Relaxed surfaces of GeAs2Te4 (R-3m)

Miller indices refer to the conventional cell with roughly a = 4.1 Å, c = 41.0 Å. A slab's termination, or an adsorbate's site, needn't be the most stable one. Unless it was free, the lattice is the bulk crystal's, which may come from another functional.

A (0001) slab (2 As, 1 Ge and 4 Te atoms), relaxed in r2SCAN+D4:
7
Lattice="4.0941 0 0 -2.0471 3.5456 0 0 0 24.5631" pbc="T T F"
Te 0 0 7.135
As 0 2.364 8.681
Te 2.047 1.182 10.544
Ge 0 0 12.282
Te 0 2.364 14.019
As 2.047 1.182 15.882
Te 0 0 17.428
